Relaxed crystal structures

CoO (C2/m), relaxed in r2SCAN+U+rVV10:
{"group": "C2/m", "cell": {"a": 5.895, "b": 3.509, "c": 4.347, "beta": 90.45}, "sites": [["Co", "4i", 0.1685, 0, 0.2388], ["O", "4i", 0.1688, 0, 0.7429]]}

Co5O6 (C2/m), relaxed in r2SCAN+U+rVV10:
{"group": "C2/m", "cell": {"a": 5.025, "b": 3.09, "c": 13.856, "beta": 91.54}, "sites": [["Co", "2a", 0, 0, 0], ["Co", "4i", 0.3173, 0, 0.8219], ["Co", "4i", 0.3282, 0, 0.362], ["O", "4i", 0.0367, 0, 0.2633], ["O", "4i", 0.3326, 0, 0.5847], ["O", "4i", 0.3403, 0, 0.0885]]}
